Relaxed structures from a DFT study of these cases:
- Mo (Im-3m)
- pseudomorphic Mo on monolayer MoS2

They can include metastable forms and reference structures, such as a clean host or a free molecule. Learned potentials proposed many of the starting structures, and made any amorphous part.

Whole layers (Mo2S2, net moment 1.3 μB), relaxed in r2SCAN+rVV10:
4
Lattice="3.1724 0 0 1.5862 2.7474 0 0 0 25.1" pbc="T T F"
S 1.586 0.916 1.904
Mo 0 0 3.412
S 1.586 0.916 5.217
Mo 3.172 1.832 6.764

Whole layers (Mo2S2, net moment 1.7 μB), relaxed in r2SCAN+rVV10:
4
Lattice="3.1724 0 0 1.5862 2.7474 0 0 0 25.1" pbc="T T F"
S 1.586 0.916 2.016
Mo 0 0 3.561
S 1.586 0.916 5.155
Mo 1.586 0.916 7.425

Whole layers (Mo2S2), relaxed in r2SCAN+rVV10:
4
Lattice="3.1724 0 0 1.5862 2.7474 0 0 0 25.1" pbc="T T F"
S 1.388 0.801 2.059
Mo 4.56 2.633 3.608
S 1.388 0.801 5.242
Mo 4.56 2.633 6.648

Whole layers (Mo2S2), relaxed in PBEsol:
4
Lattice="3.1408 0 0 1.5704 2.72 0 0 0 24.85" pbc="T T F"
S 1.57 0.907 1.953
Mo 0 0 3.509
S 1.57 0.907 5.138
Mo 0 0 6.543

Whole layers (Mo2S2), relaxed in rev-vdW-DF2:
4
Lattice="3.1701 0 0 1.585 2.7454 0 0 0 25.0817" pbc="T T F"
S 1.585 0.915 1.974
Mo 0 0 3.537
S 1.585 0.915 5.183
Mo 0 0 6.604

Whole layers (Mo3S2), relaxed in r2SCAN+rVV10:
5
Lattice="3.1724 0 0 1.5862 2.7474 0 0 0 25.1" pbc="T T F"
S 1.586 0.916 1.844
Mo 0 0 3.395
S 1.586 0.916 5.016
Mo 0 0 6.995
Mo 3.172 1.832 8.629

Whole layers (Mo3S2), relaxed in r2SCAN+rVV10:
5
Lattice="3.1724 0 0 1.5862 2.7474 0 0 0 25.1" pbc="T T F"
S 1.747 1.008 1.938
Mo 0.16 0.092 3.482
S 1.744 1.007 5.117
Mo 0.155 0.089 6.907
Mo 1.746 1.008 8.635

Whole layers (Mo3S2), relaxed in r2SCAN+rVV10:
5
Lattice="3.1724 0 0 1.5862 2.7474 0 0 0 25.1" pbc="T T F"
S 1.586 0.916 1.757
Mo 0 0 3.299
S 1.586 0.916 4.938
Mo 3.172 1.832 7.243
Mo 0 0 8.824

Whole layers (Mo3S2), relaxed in r2SCAN+rVV10:
5
Lattice="3.1724 0 0 1.5862 2.7474 0 0 0 25.1" pbc="T T F"
S 1.586 0.916 1.656
Mo 0 0 3.204
S 1.586 0.916 4.804
Mo 3.172 1.832 7.414
Mo 1.586 0.916 8.983

Whole layers (Mo3S2), relaxed in r2SCAN+rVV10:
5
Lattice="3.1724 0 0 1.5862 2.7474 0 0 0 25.1" pbc="T T F"
S 1.586 0.916 1.985
Mo 0 0 3.537
S 1.586 0.916 5.12
Mo 1.586 0.916 7.671
Mo 0 0 9.269

Whole layers (Mo3S2), relaxed in r2SCAN+rVV10:
5
Lattice="3.1724 0 0 1.5862 2.7474 0 0 0 25.1" pbc="T T F"
S 1.741 1.005 2.026
Mo 0.155 0.09 3.58
S 1.741 1.005 5.157
Mo 1.749 1.01 7.708
Mo 3.337 1.927 9.312

Whole layers (Mo3S2), relaxed in PBEsol:
5
Lattice="3.1408 0 0 1.5704 2.72 0 0 0 24.85" pbc="T T F"
S 2.358 1.361 1.683
Mo 0.787 0.454 3.241
S 2.358 1.361 4.82
Mo 2.353 1.359 7.336
Mo 3.922 2.264 8.956

Whole layers (Mo3S2), relaxed in rev-vdW-DF2:
5
Lattice="3.1701 0 0 1.585 2.7454 0 0 0 25.0817" pbc="T T F"
S 2.377 1.373 1.702
Mo 0.792 0.458 3.269
S 2.377 1.373 4.858
Mo 2.378 1.373 7.411
Mo 3.963 2.288 9.029

Whole layers (Mo4S2), relaxed in r2SCAN+rVV10:
6
Lattice="3.1724 0 0 1.5862 2.7474 0 0 0 25.1" pbc="T T F"
S 2.381 1.375 1.719
Mo 0.795 0.459 3.271
S 2.382 1.375 4.851
Mo 2.38 1.374 7.298
Mo 3.964 2.289 9.181
Mo 0.791 0.457 10.949

Whole layers (Mo4S2), relaxed in r2SCAN+rVV10:
6
Lattice="3.1724 0 0 1.5862 2.7474 0 0 0 25.1" pbc="T T F"
S 1.586 0.916 1.988
Mo 0 0 3.54
S 1.586 0.916 5.12
Mo 1.586 0.916 7.572
Mo 0 0 9.432
Mo 3.172 1.832 11.2

Whole layers (Mo4S2), relaxed in r2SCAN+rVV10:
6
Lattice="3.1724 0 0 1.5862 2.7474 0 0 0 25.1" pbc="T T F"
S 1.718 0.992 2.049
Mo 0.131 0.076 3.602
S 1.718 0.992 5.18
Mo 1.719 0.993 7.62
Mo 0.133 0.077 9.434
Mo 1.719 0.993 11.166

Whole layers (Mo4S2), relaxed in r2SCAN+rVV10:
6
Lattice="3.1724 0 0 1.5862 2.7474 0 0 0 25.1" pbc="T T F"
S 1.586 0.916 1.934
Mo 0 0 3.488
S 1.586 0.916 5.085
Mo 0 0 6.629
Mo 3.172 1.832 8.848
Mo 0 0 10.524

Whole layers (Mo4S2), relaxed in r2SCAN+rVV10:
6
Lattice="3.1724 0 0 1.5862 2.7474 0 0 0 25.1" pbc="T T F"
S 1.586 0.916 1.932
Mo 0 0 3.484
S 1.586 0.916 5.084
Mo 0 0 6.649
Mo 3.172 1.832 8.827
Mo 1.586 0.916 10.531

Whole layers (Mo4S2), relaxed in r2SCAN+rVV10:
6
Lattice="3.1724 0 0 1.5862 2.7474 0 0 0 25.1" pbc="T T F"
S 1.551 0.895 1.937
Mo 4.722 2.726 3.49
S 1.544 0.892 5.088
Mo 4.695 2.711 6.642
Mo 3.245 1.874 8.862
Mo 0.897 0.518 10.69

Whole layers (Mo4S2), relaxed in r2SCAN+rVV10:
6
Lattice="3.1724 0 0 1.5862 2.7474 0 0 0 25.1" pbc="T T F"
S 1.586 0.916 1.955
Mo 0 0 3.501
S 1.586 0.916 5.108
Mo 0 0 6.645
Mo 1.586 0.916 8.793
Mo 0 0 10.473

Whole layers (Mo4S2), relaxed in r2SCAN+rVV10:
6
Lattice="3.1724 0 0 1.5862 2.7474 0 0 0 25.1" pbc="T T F"
S 1.625 0.938 1.945
Mo 0.04 0.023 3.489
S 1.617 0.933 5.11
Mo 0.037 0.022 6.644
Mo 1.511 0.872 8.819
Mo 3.894 2.248 10.667

Whole layers (Mo4S2), relaxed in r2SCAN+rVV10:
6
Lattice="3.1724 0 0 1.5862 2.7474 0 0 0 25.1" pbc="T T F"
S 1.586 0.916 1.883
Mo 0 0 3.407
S 1.586 0.916 5.111
Mo 3.172 1.832 6.885
Mo 0 0 8.932
Mo 1.586 0.916 10.667

Whole layers (Mo4S2, net moment 0.9 μB), relaxed in r2SCAN+rVV10:
6
Lattice="3.1724 0 0 1.5862 2.7474 0 0 0 25.1" pbc="T T F"
S 1.586 0.916 1.878
Mo 0 0 3.397
S 1.586 0.916 5.118
Mo 3.172 1.832 6.809
Mo 0 0 9
Mo 3.172 1.832 10.681

Whole layers (Mo4S2), relaxed in r2SCAN+rVV10:
6
Lattice="3.1724 0 0 1.5862 2.7474 0 0 0 25.1" pbc="T T F"
S 2.248 1.298 1.72
Mo 0.662 0.382 3.273
S 2.248 1.298 4.848
Mo 2.247 1.297 7.283
Mo 3.833 2.213 9.113
Mo 2.246 1.297 10.848

Whole layers (Mo4S2, net moment 0.4 μB), relaxed in r2SCAN+rVV10:
6
Lattice="3.1724 0 0 1.5862 2.7474 0 0 0 25.1" pbc="T T F"
S 1.586 0.916 1.928
Mo 0 0 3.446
S 1.586 0.916 5.175
Mo 3.172 1.832 6.868
Mo 1.586 0.916 8.966
Mo 3.172 1.832 10.661

Whole layers (Mo4S2), relaxed in r2SCAN+rVV10:
6
Lattice="3.1724 0 0 1.5862 2.7474 0 0 0 25.1" pbc="T T F"
S 1.586 0.916 1.915
Mo 0 0 3.432
S 1.586 0.916 5.181
Mo 3.172 1.832 6.867
Mo 1.586 0.916 8.958
Mo 0 0 10.689

Whole layers (Mo4S2), relaxed in r2SCAN+rVV10:
6
Lattice="3.1724 0 0 1.5862 2.7474 0 0 0 25.1" pbc="T T F"
S 1.454 0.84 2.065
Mo 4.627 2.671 3.606
S 1.454 0.84 5.24
Mo 4.627 2.671 6.768
Mo 1.454 0.84 8.922
Mo 3.04 1.755 10.643

Whole layers (Mo4S2), relaxed in PBEsol:
6
Lattice="3.1408 0 0 1.5704 2.72 0 0 0 24.85" pbc="T T F"
S 1.601 0.924 1.895
Mo 0.032 0.019 3.446
S 1.593 0.92 5.061
Mo 0.03 0.017 6.59
Mo 1.508 0.871 8.761
Mo 3.872 2.235 10.613

Whole layers (Mo4S2), relaxed in rev-vdW-DF2:
6
Lattice="3.1701 0 0 1.585 2.7454 0 0 0 25.0817" pbc="T T F"
S 1.618 0.934 1.918
Mo 0.034 0.02 3.477
S 1.61 0.93 5.107
Mo 0.033 0.019 6.659
Mo 1.518 0.876 8.834
Mo 3.904 2.254 10.693
